Relaxed structures from a DFT study of one N2 molecule in porous organosilicate glass (SiCOH) with two methyl groups to three Si (modelled as Si27C18O45H54)

They can include metastable forms, forms that only their symmetry keeps from distorting, and reference structures, such as a clean host or a free molecule. Many lattices were held, and may come from another functional. Learned potentials proposed many of the starting structures, and made any amorphous part.

A cell of the film with one added N2 (18 C, 54 H, 2 N, 45 O and 27 Si atoms), relaxed in r2SCAN+rVV10:
146
Lattice="12.5733 0.129 0.0919 0.1428 13.7754 0.4231 0.101 0.4051 12.913" pbc="T T T"
Si 7.803 1.089 0.331
C 9.562 1.602 0.332
O 2.62 4.578 0.299
O 0.174 2.264 0.519
H 9.816 5.628 0.634
Si 1.876 5.929 0.773
O 0.491 8.839 0.772
O 6.882 2.296 0.93
O 0.286 5.614 0.975
H 9.924 1.788 1.347
Si 5.324 2.534 1.32
H 10.33 4.075 1.318
O 2.861 10.637 1.302
O 6.177 11.429 1.342
Si 11.532 8.75 1.363
C 10.148 5.128 1.551
O 2.231 1.156 1.669
Si 10.111 11.381 1.743
O 7.736 13.556 1.682
Si 0.748 1.735 1.926
H 5.517 4.894 1.973
O 4.81 1.17 2.065
O 10.986 10.069 2.095
Si 11.676 5.932 2.172
H 3.66 6.838 2.209
H 9.335 5.183 2.282
C 2.602 6.59 2.331
O 8.616 11.167 2.302
Si 7.291 12.132 2.305
C 5.151 3.977 2.445
O 11.442 7.529 2.41
O 10.805 12.658 2.425
Si 3.426 0.501 2.543
O 12.402 0.702 2.64
H 2.069 7.504 2.618
H 4.097 4.125 2.7
O 3.653 12.688 2.74
Si 3.011 11.195 2.809
O 0.816 2.956 2.987
H 8.065 2.833 3.069
H 2.509 5.875 3.154
H 5.034 9.907 3.334
H 5.709 3.821 3.372
O 1.518 11.282 3.46
O 12.159 5.341 3.615
Si 11.406 13.504 3.647
C 4.061 10.06 3.807
O 10.074 0.59 3.897
H 3.572 9.085 3.905
O 3.161 0.814 4.108
C 8.142 2.649 4.144
O 10.95 3.072 4.09
Si 12.381 3.821 4.112
C 6.762 12.328 4.053
H 5.836 12.894 4.154
H 7.367 1.924 4.413
H 6.642 11.361 4.549
Si 9.806 2.032 4.599
H 7.559 12.872 4.573
H 7.927 3.587 4.668
H 4.226 10.458 4.814
O 12.054 12.544 4.774
Si 0.889 11.632 4.923
Si 2.558 0.245 5.511
O 0.446 3.699 5.499
H 12.482 9.574 5.48
O 1.946 12.605 5.693
C 0.583 10.123 5.92
O 1.461 1.312 6.044
H 1.514 9.587 6.125
O 9.94 1.86 6.202
H 4.911 13.233 6.605
Si 0.871 2.671 6.699
H 4.365 0.951 7.035
H 12.695 10.505 6.973
H 10.237 4.838 7.108
H 9.037 13.012 7.102
C 4.099 13.774 7.104
H 3.033 3.689 7.249
O 12.108 2.417 7.63
Si 10.478 2.451 7.62
H 10.698 12.664 7.58
C 2.103 3.486 7.791
H 8.774 4.197 7.88
C 9.868 4.166 7.891
C 9.661 12.668 7.933
H 3.796 13.189 7.974
H 1.721 4.443 8.162
H 9.377 11.638 8.173
H 2.344 2.865 8.661
O 9.945 1.453 8.775
H 10.202 4.557 8.856
H 1.602 12.299 9.144
H 0.443 13.645 9.066
H 10.528 7.938 9.246
H 2.154 13.974 9.339
Si 9.449 13.746 9.409
C 1.343 13.274 9.569
H 5.034 1.549 9.706
O 7.871 13.897 9.769
H 12.521 3.665 9.89
H 4.527 4.229 9.964
H 4.738 13.606 10.039
C 5.061 0.595 10.244
H 3.227 5.418 10.158
C 10.273 7.802 10.301
H 9.189 7.9 10.407
H 10.554 6.784 10.588
C 4.035 4.895 10.679
O 10.228 13.131 10.697
H 11.14 3.153 10.866
C 12.14 3.594 10.913
O 10.712 10.545 10.933
H 4.761 5.646 11.002
H 4.453 0.702 11.148
O 0.195 8.737 11.137
Si 6.93 13.905 11.097
H 12.06 4.605 11.328
N 8.091 4.736 11.262
Si 11.14 9.027 11.35
Si 1.091 13.188 11.388
O 0.578 0.876 11.538
H 6.959 9.352 11.464
O 2.24 2.913 11.635
Si 10.879 12.006 11.626
O 7.41 1.195 11.729
O 6.997 12.415 11.755
Si 0.693 2.457 11.866
O 2.407 9.998 11.889
O 12.453 12.291 11.858
N 7.381 5.233 11.959
Si 3.38 3.966 12.124
O 2.423 12.634 12.143
O 4.675 11.289 12.224
Si 1.341 8.858 12.284
O 2.103 7.441 12.481
C 7.019 9.688 12.505
Si 3.119 11.259 12.628
H 9.799 2.924 12.665
Si 6.231 11.338 12.695
H 10.296 1.229 12.805
H 8.075 9.725 12.793
O 4.575 3.154 12.863
O 10.757 8.818 12.937
H 6.524 8.938 13.131
O 10.136 12.014 13.059

A cell of the film with one added N2 (18 C, 54 H, 2 N, 45 O and 27 Si atoms), relaxed in r2SCAN+rVV10:
146
Lattice="12.5733 0.129 0.0919 0.1428 13.7754 0.4231 0.101 0.4051 12.913" pbc="T T T"
Si 7.794 1.095 0.344
C 9.553 1.607 0.339
O 2.624 4.594 0.329
O 0.17 2.285 0.531
H 9.828 5.609 0.639
Si 1.874 5.943 0.797
O 0.481 8.848 0.786
O 6.875 2.304 0.942
O 0.284 5.625 0.995
Si 5.319 2.547 1.331
O 2.851 10.648 1.314
H 9.92 1.79 1.354
H 10.332 4.07 1.358
Si 11.522 8.759 1.377
O 6.171 11.435 1.354
C 10.148 5.126 1.569
O 2.223 1.171 1.681
O 7.726 13.564 1.699
Si 10.102 11.39 1.759
Si 0.74 1.75 1.938
H 5.5 4.912 1.971
O 4.801 1.185 2.08
O 10.978 10.078 2.111
Si 11.671 5.94 2.19
H 3.651 6.858 2.238
H 9.328 5.197 2.29
O 8.607 11.175 2.318
Si 7.282 12.14 2.32
C 2.591 6.612 2.356
O 11.43 7.537 2.422
O 10.793 12.668 2.44
C 5.148 3.994 2.451
Si 3.417 0.515 2.555
O 12.392 0.714 2.644
H 2.058 7.527 2.635
H 4.096 4.135 2.718
O 3.644 12.702 2.748
Si 3.002 11.209 2.821
O 0.806 2.966 3.003
H 8.073 2.854 3.073
H 2.494 5.9 3.181
H 5.024 9.919 3.347
H 5.718 3.847 3.372
O 1.509 11.296 3.471
O 12.155 5.352 3.634
Si 11.399 13.517 3.658
C 4.051 10.075 3.82
O 10.068 0.604 3.911
H 3.561 9.101 3.919
O 3.151 0.823 4.12
C 8.14 2.667 4.148
O 10.949 3.083 4.124
Si 12.379 3.833 4.134
C 6.748 12.329 4.067
H 5.815 12.887 4.168
H 7.36 1.943 4.407
Si 9.798 2.044 4.616
H 6.634 11.359 4.559
H 7.538 12.878 4.593
H 7.923 3.604 4.673
H 4.217 10.472 4.827
O 12.048 12.559 4.784
Si 0.881 11.644 4.934
Si 2.549 0.256 5.524
O 0.453 3.716 5.517
H 12.481 9.581 5.49
O 1.937 12.616 5.706
C 0.574 10.136 5.933
O 1.451 1.322 6.058
H 1.508 9.605 6.145
O 9.915 1.866 6.22
H 4.898 13.239 6.622
Si 0.863 2.68 6.716
H 4.356 0.959 7.048
H 12.679 10.518 6.982
H 10.219 4.848 7.114
H 9.041 13.015 7.121
C 4.088 13.784 7.118
H 3.028 3.676 7.288
O 12.092 2.429 7.635
Si 10.462 2.463 7.633
H 10.706 12.691 7.597
C 2.091 3.484 7.822
H 8.758 4.209 7.892
C 9.852 4.178 7.9
C 9.67 12.681 7.951
H 3.781 13.201 7.989
H 1.717 4.445 8.187
H 9.402 11.647 8.194
H 2.317 2.862 8.695
O 9.935 1.468 8.794
H 10.189 4.573 8.863
H 0.417 13.665 9.094
H 1.568 12.311 9.155
H 10.53 7.941 9.26
H 2.133 13.982 9.346
Si 9.448 13.757 9.427
C 1.321 13.287 9.585
H 5.03 1.555 9.721
O 7.868 13.899 9.786
H 12.51 3.667 9.897
H 4.558 4.275 10.002
H 4.737 13.612 10.04
H 3.231 5.44 10.173
C 5.056 0.597 10.252
C 10.261 7.82 10.314
H 9.177 7.934 10.406
H 10.524 6.801 10.615
C 4.04 4.932 10.708
O 10.228 13.146 10.717
H 11.134 3.142 10.871
C 12.129 3.594 10.919
O 10.72 10.56 10.949
H 4.746 5.698 11.043
Si 6.923 13.907 11.111
H 4.442 0.697 11.154
O 0.188 8.736 11.153
H 12.036 4.606 11.331
N 8.09 4.796 11.299
Si 11.134 9.039 11.364
Si 1.088 13.201 11.407
H 6.956 9.358 11.476
O 0.595 0.893 11.56
O 2.235 2.947 11.644
Si 10.877 12.021 11.646
O 7.397 1.199 11.744
O 6.99 12.417 11.768
Si 0.693 2.476 11.878
O 2.398 10.006 11.903
O 12.449 12.312 11.888
N 7.384 5.278 12.009
Si 3.379 3.989 12.142
O 2.424 12.641 12.149
O 4.67 11.289 12.239
Si 1.334 8.865 12.301
O 2.1 7.451 12.501
C 7.015 9.69 12.518
Si 3.114 11.265 12.64
H 9.788 2.931 12.675
Si 6.226 11.34 12.708
H 10.286 1.237 12.807
H 8.071 9.729 12.807
O 4.57 3.165 12.874
O 10.746 8.83 12.95
H 6.522 8.938 13.142
O 10.125 12.02 13.075

A cell of the film with one added N2 (18 C, 54 H, 2 N, 45 O and 27 Si atoms), relaxed in r2SCAN+rVV10:
146
Lattice="12.5733 0.129 0.0919 0.1428 13.7754 0.4231 0.101 0.4051 12.913" pbc="T T T"
Si 7.796 1.096 0.324
C 9.555 1.606 0.312
O 2.635 4.595 0.292
O 0.188 2.263 0.505
H 9.81 5.561 0.633
Si 1.876 5.933 0.774
O 0.463 8.843 0.776
O 6.875 2.301 0.928
O 0.288 5.602 0.968
H 9.93 1.778 1.325
Si 5.318 2.529 1.323
H 10.347 4.029 1.342
O 2.857 10.652 1.301
O 6.144 11.465 1.333
Si 11.505 8.731 1.361
C 10.155 5.083 1.556
O 2.222 1.125 1.671
O 7.74 13.564 1.681
Si 10.084 11.359 1.758
Si 0.74 1.715 1.915
H 5.489 4.892 1.991
O 4.807 1.162 2.065
O 10.937 10.033 2.11
Si 11.676 5.907 2.166
H 3.647 6.85 2.22
H 9.347 5.141 2.293
C 2.59 6.591 2.339
O 8.575 11.153 2.28
Si 7.271 12.146 2.297
O 11.426 7.503 2.4
C 5.137 3.965 2.456
O 10.781 12.616 2.469
Si 3.425 0.493 2.551
O 12.371 0.689 2.602
H 2.049 7.5 2.627
H 4.083 4.1 2.717
Si 3.019 11.186 2.815
O 3.664 12.678 2.77
O 0.809 2.928 2.984
H 8.071 2.819 3.07
H 2.501 5.872 3.159
H 5.04 9.879 3.312
H 5.701 3.809 3.379
O 1.53 11.267 3.474
O 12.168 5.321 3.608
Si 11.402 13.489 3.659
C 4.069 10.033 3.791
O 10.075 0.576 3.917
H 3.575 9.06 3.879
C 6.754 12.346 4.049
O 3.163 0.825 4.112
C 8.144 2.637 4.146
O 10.952 3.059 4.111
Si 12.386 3.803 4.114
H 5.87 12.976 4.158
H 7.367 1.911 4.413
H 6.562 11.383 4.529
Si 9.805 2.021 4.612
H 7.588 12.823 4.578
H 7.925 3.576 4.667
H 4.241 10.416 4.803
O 12.09 12.565 4.791
Si 0.912 11.634 4.938
N 9.599 10.582 5.155
Si 2.575 0.248 5.519
O 0.463 3.687 5.496
H 12.556 9.546 5.476
N 9.481 9.558 5.574
O 1.982 12.596 5.701
C 0.601 10.129 5.941
O 1.466 1.298 6.057
O 9.926 1.851 6.217
H 1.54 9.63 6.2
H 4.935 13.252 6.607
Si 0.876 2.662 6.702
H 4.385 0.972 7.03
H 12.655 10.504 6.965
H 10.232 4.832 7.104
H 9.056 12.992 7.118
C 4.122 13.792 7.106
H 3.04 3.668 7.262
Si 10.477 2.448 7.627
O 12.107 2.414 7.627
H 10.715 12.657 7.61
C 2.106 3.473 7.8
H 8.776 4.197 7.892
C 9.87 4.165 7.894
C 9.676 12.662 7.958
H 3.825 13.21 7.981
H 1.73 4.434 8.168
H 9.395 11.633 8.21
H 2.338 2.852 8.672
O 9.951 1.455 8.79
H 10.216 4.562 8.852
H 0.423 13.597 9.052
H 10.524 7.981 9.222
H 1.591 12.26 9.152
H 2.134 13.943 9.304
Si 9.449 13.75 9.424
C 1.329 13.243 9.556
H 5.026 1.545 9.682
O 7.868 13.903 9.767
H 12.52 3.7 9.888
H 4.512 4.208 9.949
H 4.724 13.602 10.041
C 5.052 0.599 10.233
H 3.315 5.493 10.193
C 10.266 7.825 10.274
H 9.182 7.921 10.377
H 10.547 6.802 10.543
C 4.086 4.894 10.687
O 10.213 13.139 10.723
H 11.144 3.169 10.86
C 12.141 3.616 10.91
O 10.716 10.556 10.942
H 4.88 5.574 11.013
H 4.447 0.72 11.138
O 0.185 8.733 11.14
Si 6.919 13.908 11.091
H 12.056 4.622 11.337
Si 11.13 9.031 11.346
Si 1.088 13.195 11.379
O 0.59 0.897 11.501
H 6.944 9.345 11.496
O 2.243 2.941 11.615
Si 10.876 12.014 11.643
O 7.394 1.194 11.727
O 6.983 12.416 11.744
Si 0.701 2.473 11.849
O 2.384 10.012 11.896
O 12.448 12.311 11.872
Si 3.391 3.975 12.12
O 2.419 12.647 12.14
O 4.662 11.287 12.213
Si 1.325 8.866 12.292
O 2.097 7.456 12.492
C 7.008 9.699 12.53
Si 3.108 11.269 12.626
H 9.786 2.935 12.655
Si 6.215 11.349 12.693
H 10.282 1.237 12.768
H 8.064 9.743 12.814
O 4.562 3.143 12.872
O 10.738 8.805 12.929
O 10.138 12.008 13.076
H 6.516 8.96 13.171

A cell of the film with one added N2 (18 C, 54 H, 2 N, 45 O and 27 Si atoms), relaxed in r2SCAN+rVV10:
146
Lattice="12.5733 0.129 0.0919 0.1428 13.7754 0.4231 0.101 0.4051 12.913" pbc="T T T"
Si 7.793 1.081 0.331
C 9.549 1.601 0.315
O 2.67 4.614 0.269
O 0.189 2.288 0.528
H 9.843 5.591 0.641
Si 1.916 5.955 0.751
O 0.482 8.849 0.759
O 6.876 2.29 0.932
O 0.336 5.618 0.989
H 9.922 1.783 1.327
Si 5.319 2.517 1.328
H 10.431 4.048 1.29
O 2.841 10.632 1.302
O 6.182 11.415 1.348
Si 11.526 8.747 1.355
C 10.207 5.087 1.544
O 2.237 1.163 1.682
O 7.731 13.551 1.69
Si 10.1 11.377 1.758
Si 0.753 1.741 1.934
H 5.491 4.884 1.977
O 4.815 1.153 2.08
O 10.969 10.057 2.099
Si 11.712 5.927 2.172
H 3.716 6.891 2.157
H 9.401 5.094 2.284
C 2.659 6.643 2.29
O 8.612 11.171 2.337
Si 7.282 12.132 2.318
C 5.136 3.962 2.45
O 11.455 7.523 2.399
O 10.806 12.654 2.426
Si 3.425 0.492 2.553
O 12.401 0.703 2.627
H 2.126 7.561 2.56
N 8.169 7.919 2.62
H 4.081 4.101 2.705
O 3.637 12.68 2.736
Si 2.989 11.19 2.81
O 0.819 2.951 3.006
H 8.062 2.85 3.081
H 2.572 5.944 3.128
H 5.013 9.906 3.34
H 5.696 3.813 3.376
N 7.65 8.341 3.508
O 1.495 11.282 3.456
O 12.187 5.348 3.625
Si 11.403 13.512 3.641
C 4.037 10.056 3.81
O 10.072 0.609 3.879
H 3.553 9.079 3.907
O 3.166 0.795 4.12
O 10.952 3.09 4.105
Si 12.39 3.826 4.128
C 6.735 12.322 4.061
C 8.144 2.664 4.155
H 5.811 12.893 4.158
H 7.37 1.937 4.425
H 6.603 11.35 4.544
Si 9.809 2.042 4.6
H 7.53 12.856 4.595
H 7.931 3.6 4.683
H 4.2 10.452 4.818
O 12.043 12.559 4.777
Si 0.87 11.63 4.921
Si 2.552 0.228 5.519
O 0.451 3.697 5.518
H 12.453 9.573 5.462
O 1.933 12.592 5.694
C 0.551 10.119 5.911
O 1.458 1.302 6.047
H 1.48 9.58 6.12
O 9.947 1.849 6.201
H 4.888 13.188 6.629
Si 0.873 2.658 6.711
H 12.656 10.498 6.961
H 4.357 0.91 7.058
H 10.258 4.831 7.083
H 9.092 12.992 7.121
C 4.08 13.741 7.122
H 3.044 3.65 7.272
Si 10.479 2.448 7.619
O 12.109 2.404 7.641
H 10.746 12.664 7.633
C 2.11 3.459 7.81
H 8.786 4.21 7.853
C 9.88 4.17 7.87
C 9.703 12.662 7.967
H 3.76 13.159 7.989
H 1.739 4.419 8.181
H 9.425 11.631 8.212
H 2.339 2.833 8.679
O 9.931 1.466 8.781
H 10.216 4.568 8.832
H 0.381 13.607 9.091
H 10.508 7.991 9.226
H 1.548 12.267 9.181
H 2.095 13.948 9.329
Si 9.456 13.752 9.428
C 1.291 13.251 9.588
H 5.027 1.514 9.692
O 7.874 13.882 9.776
H 12.514 3.693 9.903
H 4.533 4.154 9.939
H 4.737 13.569 10.035
C 5.055 0.564 10.236
H 3.347 5.451 10.166
C 10.26 7.838 10.28
H 9.176 7.931 10.393
H 10.546 6.817 10.551
C 4.111 4.851 10.668
O 10.234 13.164 10.731
H 11.136 3.172 10.877
C 12.134 3.616 10.926
O 10.713 10.573 10.94
H 4.91 5.529 10.989
H 4.444 0.674 11.138
O 0.185 8.754 11.122
Si 6.924 13.884 11.099
H 12.051 4.626 11.345
Si 11.131 9.048 11.342
Si 1.071 13.2 11.413
O 0.576 0.9 11.546
H 6.924 9.348 11.453
O 2.236 2.942 11.625
O 7.39 1.177 11.735
Si 10.867 12.024 11.655
O 6.998 12.395 11.757
Si 0.694 2.481 11.871
O 2.393 10.024 11.876
O 12.436 12.312 11.921
Si 3.403 3.964 12.114
O 4.662 11.307 12.235
O 2.414 12.654 12.155
Si 1.332 8.877 12.268
O 2.104 7.463 12.452
C 6.974 9.664 12.5
Si 3.105 11.274 12.632
H 9.765 2.93 12.655
Si 6.221 11.329 12.7
H 10.285 1.239 12.773
H 8.025 9.667 12.808
O 4.56 3.121 12.876
O 10.751 8.823 12.927
H 6.447 8.917 13.103
O 10.1 12.006 13.075

A cell of the film with one added N2 (18 C, 54 H, 2 N, 45 O and 27 Si atoms), relaxed in r2SCAN+rVV10:
146
Lattice="12.5733 0.129 0.0919 0.1428 13.7754 0.4231 0.101 0.4051 12.913" pbc="T T T"
Si 7.847 1.094 0.316
C 9.603 1.614 0.296
O 2.682 4.586 0.297
O 0.236 2.275 0.499
H 9.859 5.58 0.62
Si 1.928 5.929 0.774
O 0.528 8.836 0.767
O 6.924 2.301 0.913
O 0.337 5.606 0.964
H 9.98 1.793 1.307
Si 5.366 2.52 1.31
H 10.391 4.044 1.325
Si 11.567 8.739 1.345
O 2.905 10.623 1.312
O 6.222 11.45 1.344
C 10.2 5.098 1.542
O 2.281 1.151 1.662
Si 10.148 11.372 1.735
O 7.796 13.568 1.683
Si 0.798 1.735 1.907
O 4.864 1.145 2.045
H 5.528 4.88 1.989
O 11.011 10.05 2.082
Si 11.721 5.918 2.157
H 3.694 6.839 2.235
H 9.39 5.155 2.276
C 2.635 6.585 2.343
O 8.657 11.175 2.309
Si 7.338 12.15 2.307
C 5.176 3.951 2.449
O 11.476 7.514 2.389
O 10.862 12.643 2.407
Si 3.475 0.493 2.535
O 12.441 0.705 2.606
H 2.096 7.495 2.63
H 4.12 4.082 2.705
O 3.687 12.678 2.747
Si 3.049 11.184 2.819
O 0.86 2.95 2.974
H 8.097 2.834 3.068
H 2.536 5.867 3.162
H 5.735 3.793 3.374
H 5.076 9.903 3.35
O 1.555 11.268 3.467
O 12.206 5.335 3.605
Si 11.45 13.506 3.622
C 4.1 10.053 3.82
O 10.109 0.59 3.859
H 3.615 9.076 3.918
O 3.225 0.824 4.099
C 8.181 2.645 4.142
O 10.99 3.067 4.074
Si 12.423 3.811 4.099
C 6.805 12.347 4.054
H 5.888 12.93 4.154
H 7.408 1.916 4.411
H 6.664 11.379 4.542
Si 9.848 2.024 4.58
H 7.609 12.873 4.582
H 7.968 3.579 4.673
H 4.261 10.451 4.828
O 12.101 12.568 4.764
Si 0.93 11.649 4.924
Si 2.626 0.251 5.502
O 0.484 3.683 5.488
H 12.497 9.615 5.521
O 1.999 12.62 5.677
C 0.608 10.164 5.948
O 1.541 1.321 6.049
N 1.298 6.755 6.05
O 9.994 1.834 6.181
H 1.535 9.621 6.157
N 0.311 6.645 6.55
H 4.969 13.207 6.59
Si 0.919 2.667 6.695
H 4.447 0.931 7.019
H 12.727 10.566 6.998
H 10.299 4.815 7.057
H 9.1 12.98 7.102
C 4.167 13.76 7.09
H 3.045 3.756 7.253
Si 10.527 2.434 7.598
O 12.157 2.389 7.617
H 10.764 12.661 7.587
C 2.13 3.501 7.798
H 8.835 4.195 7.843
C 9.929 4.155 7.85
C 9.726 12.652 7.937
H 3.856 13.181 7.961
H 1.72 4.43 8.209
H 9.458 11.62 8.185
H 2.404 2.86 8.644
O 9.982 1.449 8.759
H 10.275 4.558 8.806
H 0.486 13.591 9.067
H 10.606 7.975 9.206
H 1.646 12.247 9.171
H 2.198 13.926 9.325
Si 9.499 13.738 9.405
C 1.389 13.232 9.574
H 5.077 1.52 9.685
O 7.92 13.879 9.764
H 12.559 3.667 9.871
H 4.566 4.227 9.95
H 4.785 13.575 10.029
C 5.105 0.57 10.229
H 3.36 5.504 10.198
C 10.342 7.82 10.256
H 9.256 7.912 10.352
H 10.625 6.799 10.528
C 4.133 4.906 10.691
O 10.283 13.14 10.699
H 11.186 3.14 10.848
C 12.18 3.593 10.894
O 10.782 10.555 10.922
H 4.921 5.589 11.025
H 4.495 0.682 11.132
O 0.253 8.734 11.128
Si 6.974 13.886 11.089
H 12.089 4.604 11.307
Si 11.198 9.031 11.329
Si 1.141 13.186 11.397
O 0.648 0.89 11.516
H 6.982 9.327 11.502
O 2.287 2.947 11.603
Si 10.927 12.011 11.629
O 7.444 1.18 11.722
O 7.045 12.397 11.749
Si 0.748 2.471 11.843
O 2.453 10.002 11.893
O 12.495 12.309 11.888
Si 3.437 3.975 12.116
O 4.72 11.29 12.235
O 2.468 12.636 12.163
Si 1.39 8.859 12.284
O 2.158 7.446 12.487
C 7.054 9.68 12.536
H 9.824 2.942 12.635
Si 3.165 11.258 12.64
Si 6.276 11.337 12.705
H 10.335 1.249 12.752
H 8.112 9.715 12.814
O 4.608 3.136 12.86
O 10.803 8.809 12.912
O 10.162 12 13.051
H 6.56 8.945 13.18

A cell of the film with one added N2 (18 C, 54 H, 2 N, 45 O and 27 Si atoms), relaxed in r2SCAN+rVV10:
146
Lattice="12.5733 0.129 0.0919 0.1428 13.7754 0.4231 0.101 0.4051 12.913" pbc="T T T"
Si 7.85 1.088 0.312
C 9.605 1.613 0.286
O 2.7 4.588 0.3
O 0.242 2.289 0.493
H 9.886 5.587 0.622
Si 1.952 5.933 0.784
O 0.54 8.836 0.771
O 6.928 2.294 0.912
O 0.362 5.615 0.982
H 9.984 1.794 1.296
Si 5.371 2.521 1.308
H 10.419 4.049 1.322
O 2.902 10.638 1.309
O 6.223 11.448 1.346
Si 11.579 8.74 1.351
C 10.225 5.102 1.543
O 2.282 1.161 1.661
Si 10.15 11.368 1.731
O 7.803 13.562 1.679
Si 0.798 1.744 1.901
H 5.544 4.884 1.979
O 4.863 1.155 2.054
O 11.02 10.053 2.083
Si 11.741 5.924 2.168
H 3.728 6.846 2.228
H 9.412 5.154 2.274
C 2.67 6.591 2.347
O 8.659 11.168 2.307
Si 7.343 12.145 2.307
C 5.189 3.958 2.44
O 11.492 7.52 2.401
O 10.859 12.645 2.397
Si 3.472 0.503 2.539
O 12.435 0.712 2.589
H 2.131 7.501 2.634
H 4.133 4.093 2.696
Si 3.041 11.196 2.818
O 3.685 12.688 2.752
O 0.858 2.953 2.975
H 8.098 2.852 3.069
H 2.579 5.875 3.17
H 5.747 3.799 3.366
H 5.061 9.908 3.352
O 1.543 11.283 3.457
O 12.217 5.34 3.618
Si 11.445 13.516 3.608
O 10.101 0.603 3.837
C 4.087 10.063 3.823
H 3.598 9.088 3.925
O 3.213 0.833 4.102
C 8.182 2.659 4.143
O 10.991 3.075 4.082
Si 12.427 3.814 4.106
C 6.809 12.346 4.052
H 5.9 12.943 4.148
H 7.406 1.932 4.409
H 6.65 11.381 4.539
Si 9.847 2.029 4.575
H 7.618 12.861 4.584
H 7.973 3.592 4.677
H 4.25 10.464 4.829
O 12.094 12.585 4.757
Si 0.919 11.659 4.915
Si 2.619 0.251 5.504
O 0.489 3.681 5.494
H 12.485 9.62 5.495
O 1.99 12.622 5.674
C 0.591 10.168 5.931
O 1.535 1.316 6.061
N 1.227 6.722 6.106
H 1.517 9.627 6.144
O 9.994 1.821 6.174
N 0.253 6.659 6.638
H 4.96 13.194 6.585
Si 0.915 2.665 6.704
H 4.45 0.922 7.013
H 12.702 10.566 6.979
H 10.271 4.806 7.059
H 9.082 12.978 7.095
C 4.163 13.753 7.086
H 3.045 3.74 7.263
Si 10.518 2.422 7.593
O 12.148 2.394 7.62
H 10.743 12.639 7.574
C 2.127 3.495 7.808
C 9.903 4.139 7.847
H 8.809 4.168 7.836
C 9.707 12.639 7.927
H 3.851 13.177 7.96
H 1.724 4.429 8.213
H 9.428 11.609 8.17
H 2.395 2.857 8.658
O 9.979 1.431 8.751
H 10.241 4.541 8.806
H 0.472 13.587 9.064
H 10.617 7.946 9.218
H 1.637 12.247 9.17
H 2.185 13.928 9.312
Si 9.491 13.723 9.398
C 1.379 13.233 9.569
H 5.072 1.51 9.69
O 7.914 13.87 9.761
H 12.561 3.681 9.866
H 4.572 4.229 9.947
H 4.781 13.564 10.033
C 5.102 0.559 10.233
H 3.368 5.506 10.197
C 10.35 7.807 10.27
H 9.265 7.91 10.363
H 10.622 6.785 10.553
C 4.141 4.908 10.688
O 10.275 13.118 10.688
H 11.19 3.154 10.846
C 12.186 3.606 10.889
O 10.804 10.542 10.923
H 4.93 5.591 11.021
H 4.493 0.669 11.137
O 0.267 8.714 11.135
Si 6.972 13.878 11.089
H 12.098 4.616 11.306
Si 11.213 9.018 11.335
Si 1.139 13.194 11.393
O 0.652 0.901 11.51
H 6.967 9.315 11.51
O 2.293 2.956 11.599
Si 10.93 12.002 11.626
O 7.443 1.173 11.719
O 7.05 12.389 11.749
Si 0.753 2.481 11.837
O 2.456 10.008 11.892
O 12.492 12.32 11.891
Si 3.446 3.978 12.114
O 4.72 11.297 12.236
O 2.469 12.643 12.154
Si 1.403 8.857 12.29
O 2.183 7.451 12.498
C 7.047 9.673 12.542
H 9.819 2.943 12.626
Si 3.164 11.267 12.637
H 10.338 1.251 12.739
Si 6.276 11.334 12.707
H 8.107 9.707 12.813
O 4.615 3.133 12.856
O 10.816 8.803 12.919
O 10.16 11.987 13.045
H 6.554 8.943 13.192
